Relaxed structures from a DFT study of SiH3OCH(CH2N(CH3)2)(CH3) adsorbed on Ni-terminated δ-Ni2Si(100) (axes b < a < c)

They can include metastable forms and reference structures, such as a clean host or a free molecule. Learned potentials proposed many of the starting structures, and made any amorphous part.

A slab (C5H15NNi48OSi25), relaxed in rev-vdW-DF2 with the first 32 atoms held:
95
Lattice="10.2355 0 0 -0.551 10.2207 0 0 0 25" pbc="T T F"
Ni 0.311 1.679 6
Ni 7.85 4.234 6
Ni 5.154 6.789 6
Ni 2.457 9.344 6
Ni 4.737 0.949 6.646
Ni 2.041 3.504 6.646
Ni 9.58 6.059 6.646
Ni 6.883 8.614 6.646
Si 9.008 0.055 6.872
Si 6.311 2.61 6.872
Si 3.615 5.165 6.872
Si 0.918 7.72 6.872
Si 2.542 1.332 7.232
Si -0.155 3.887 7.232
Si 7.384 6.443 7.232
Si 4.687 8.998 7.232
Ni 8.507 2.226 7.459
Ni 5.81 4.782 7.459
Ni 3.114 7.337 7.459
Ni 0.417 9.892 7.459
Ni 6.777 0.401 8.104
Ni 4.081 2.956 8.104
Ni 1.384 5.511 8.104
Ni 8.923 8.067 8.104
Ni 0.762 2.154 8.508
Ni 8.3 4.709 8.508
Ni 5.604 7.264 8.508
Ni 2.907 9.819 8.508
Ni 9.268 0.329 9.154
Ni 6.571 2.884 9.154
Ni 3.874 5.439 9.154
Ni 1.178 7.994 9.154
Si 4.991 1.23 9.32
Si 9.847 6.325 9.335
Si 7.142 8.887 9.303
Si 2.3 3.78 9.358
Si 8.752 2.486 9.715
Si 6.042 5.017 9.797
Si 3.348 7.584 9.788
Si 0.639 10.128 9.791
Ni 2.766 1.576 9.93
Ni 0.086 4.133 9.933
Ni 7.618 6.683 9.904
Ni 4.938 9.267 9.908
Ni 4.474 3.416 10.53
Ni 1.814 5.954 10.531
Ni 7.257 0.934 10.639
Ni 9.345 8.456 10.585
Ni 2.509 9.387 11.047
Ni 0.245 1.716 11.052
Ni 7.89 4.148 11.079
Ni 5.182 6.83 11.052
Ni 4.739 0.928 11.542
Ni 6.858 8.598 11.522
Ni 2.011 3.45 11.589
Ni 9.525 6.008 11.556
Si 8.396 10.203 12.068
Si 6.272 2.55 12.161
Ni 5.782 4.759 12.217
Si 7.362 6.434 12.21
Ni 3.073 7.309 12.236
Si 0.823 7.635 12.226
Si 4.675 8.976 12.227
Ni 0.403 9.868 12.197
Si 2.544 1.305 12.261
Si -0.179 3.848 12.257
Si 3.541 5.087 12.302
Ni 8.52 2.191 12.678
Ni 4.072 2.904 12.883
Ni 1.336 5.465 12.868
Ni 6.754 0.351 12.997
Ni 8.87 8.047 12.998
H 8.948 2.66 14.092
H 0.045 0.182 14.313
H 6.471 0.259 14.523
Si 7.772 1.431 14.703
H 8.786 5.72 14.923
H 0.194 6.409 15.034
N 8.85 7.839 15.048
H 6.896 7.03 15.102
H 6.959 8.803 15.269
C 10.095 0.093 15.406
C 9.395 6.499 15.399
C 7.447 7.869 15.55
H 7.032 2.347 15.618
H 0.504 8.569 15.574
O 8.792 0.588 15.719
H 0.809 1.982 15.829
C 9.692 8.842 15.775
H 1.922 0.595 15.871
C 0.906 0.929 16.131
H 9.379 6.36 16.497
H 7.441 7.767 16.651
H 9.508 8.72 16.861
H 0.773 0.865 17.222

A slab (C5H15NNi48OSi25), relaxed in rev-vdW-DF2 with the first 32 atoms held:
95
Lattice="10.2355 0 0 -0.551 10.2207 0 0 0 25" pbc="T T F"
Ni 0.311 1.679 6
Ni 7.85 4.234 6
Ni 5.154 6.789 6
Ni 2.457 9.344 6
Ni 4.737 0.949 6.646
Ni 2.041 3.504 6.646
Ni 9.58 6.059 6.646
Ni 6.883 8.614 6.646
Si 9.008 0.055 6.872
Si 6.311 2.61 6.872
Si 3.615 5.165 6.872
Si 0.918 7.72 6.872
Si 2.542 1.332 7.232
Si -0.155 3.887 7.232
Si 7.384 6.443 7.232
Si 4.687 8.998 7.232
Ni 8.507 2.226 7.459
Ni 5.81 4.782 7.459
Ni 3.114 7.337 7.459
Ni 0.417 9.892 7.459
Ni 6.777 0.401 8.104
Ni 4.081 2.956 8.104
Ni 1.384 5.511 8.104
Ni 8.923 8.067 8.104
Ni 0.762 2.154 8.508
Ni 8.3 4.709 8.508
Ni 5.604 7.264 8.508
Ni 2.907 9.819 8.508
Ni 9.268 0.329 9.154
Ni 6.571 2.884 9.154
Ni 3.874 5.439 9.154
Ni 1.178 7.994 9.154
Si 4.991 1.229 9.32
Si 9.847 6.325 9.335
Si 7.143 8.886 9.303
Si 2.301 3.78 9.358
Si 8.752 2.487 9.714
Si 6.042 5.018 9.797
Si 3.348 7.584 9.787
Si 0.64 10.128 9.79
Ni 2.767 1.576 9.93
Ni 0.087 4.134 9.933
Ni 7.618 6.683 9.906
Ni 4.939 9.267 9.908
Ni 4.474 3.416 10.53
Ni 1.814 5.954 10.531
Ni 7.256 0.934 10.638
Ni 9.346 8.456 10.586
Ni 2.511 9.387 11.047
Ni 0.246 1.718 11.051
Ni 7.89 4.151 11.077
Ni 5.183 6.831 11.051
Ni 4.741 0.928 11.542
Ni 6.861 8.597 11.523
Ni 2.012 3.451 11.59
Ni 9.526 6.01 11.557
Si 8.398 10.205 12.062
Si 6.272 2.551 12.161
Ni 5.784 4.761 12.217
Si 7.365 6.437 12.216
Ni 3.076 7.309 12.236
Si 0.826 7.637 12.223
Si 4.678 8.976 12.228
Ni 0.405 9.87 12.193
Si 2.546 1.306 12.26
Si -0.179 3.849 12.258
Si 3.542 5.087 12.305
Ni 8.52 2.193 12.673
Ni 4.073 2.905 12.883
Ni 1.337 5.465 12.867
Ni 6.758 0.352 12.997
Ni 8.877 8.052 13.001
H 8.942 2.679 14.083
H 0.051 0.19 14.293
H 6.479 0.249 14.522
Si 7.778 1.434 14.699
H 8.829 5.735 14.936
H 0.234 6.434 15.033
H 6.933 7.036 15.129
N 8.882 7.854 15.055
H 6.989 8.809 15.29
C 10.113 0.112 15.39
C 9.437 6.519 15.406
H 7.035 2.345 15.614
C 7.484 7.877 15.569
H 0.537 8.601 15.562
O 8.808 0.6 15.71
H 1.94 0.637 15.833
H 0.817 2.014 15.775
C 9.724 8.866 15.77
C 0.924 0.968 16.094
H 9.429 6.383 16.504
H 7.49 7.777 16.67
H 9.548 8.751 16.859
H 0.797 0.92 17.187

A slab (C5H15NNi48OSi25), relaxed in rev-vdW-DF2 with the first 32 atoms held:
95
Lattice="10.2355 0 0 -0.551 10.2207 0 0 0 25" pbc="T T F"
Ni 0.311 1.679 6
Ni 7.85 4.234 6
Ni 5.154 6.789 6
Ni 2.457 9.344 6
Ni 4.737 0.949 6.646
Ni 2.041 3.504 6.646
Ni 9.58 6.059 6.646
Ni 6.883 8.614 6.646
Si 9.008 0.055 6.872
Si 6.311 2.61 6.872
Si 3.615 5.165 6.872
Si 0.918 7.72 6.872
Si 2.542 1.332 7.232
Si -0.155 3.887 7.232
Si 7.384 6.443 7.232
Si 4.687 8.998 7.232
Ni 8.507 2.226 7.459
Ni 5.81 4.782 7.459
Ni 3.114 7.337 7.459
Ni 0.417 9.892 7.459
Ni 6.777 0.401 8.104
Ni 4.081 2.956 8.104
Ni 1.384 5.511 8.104
Ni 8.923 8.067 8.104
Ni 0.762 2.154 8.508
Ni 8.3 4.709 8.508
Ni 5.604 7.264 8.508
Ni 2.907 9.819 8.508
Ni 9.268 0.329 9.154
Ni 6.571 2.884 9.154
Ni 3.874 5.439 9.154
Ni 1.178 7.994 9.154
Si 2.308 3.772 9.324
Si 9.842 6.335 9.316
Si 7.129 8.896 9.34
Si 4.998 1.217 9.366
Si 3.354 7.592 9.726
Si 8.744 2.479 9.782
Si 6.04 5.022 9.79
Si 0.642 10.127 9.791
Ni 2.773 1.57 9.937
Ni 0.103 4.156 9.909
Ni 7.619 6.692 9.899
Ni 4.915 9.247 9.954
Ni 7.196 0.863 10.526
Ni 4.526 3.366 10.529
Ni 1.87 6.024 10.643
Ni 9.294 8.509 10.588
Ni 0.354 1.739 11.045
Ni 7.908 4.281 11.043
Ni 5.093 6.816 11.044
Ni 2.495 9.289 11.045
Ni 2.02 3.506 11.548
Ni 9.577 6.052 11.547
Ni 4.686 0.911 11.606
Ni 6.831 8.554 11.566
Si 3.574 5.119 12.117
Si 0.848 7.674 12.131
Ni 8.482 2.204 12.229
Si -0.17 3.887 12.229
Ni 5.805 4.749 12.207
Si 7.384 6.427 12.201
Ni 0.395 9.889 12.204
Si 8.384 10.198 12.152
Si 2.521 1.331 12.273
Si 6.237 2.529 12.305
Si 4.665 8.979 12.301
Ni 3.083 7.327 12.625
Ni 6.757 0.358 12.864
Ni 4.033 2.954 12.881
Ni 1.345 5.484 13.014
Ni 8.893 8.048 13.007
H 3.91 8.12 13.687
H 1.36 5.214 14.573
Si 2.547 6.458 14.65
H 0.871 8.841 14.605
H 6.564 7.543 14.902
H 7.269 9.77 15.007
N 8.596 8.127 15.071
H 7.711 6.197 15.178
H 8.982 10.219 15.17
H 3.628 5.78 15.421
C 7.466 7.233 15.444
H -0.282 6.611 15.525
C 8.222 9.499 15.491
C 0.864 8.429 15.637
O 1.946 7.501 15.796
C 9.786 7.651 15.839
H 2.088 10.018 16.413
H 7.278 7.296 16.533
H 0.896 0.106 16.588
C 1.119 9.55 16.634
H 8.095 9.543 16.59
H 9.527 7.642 16.917
H 1.152 9.144 17.656
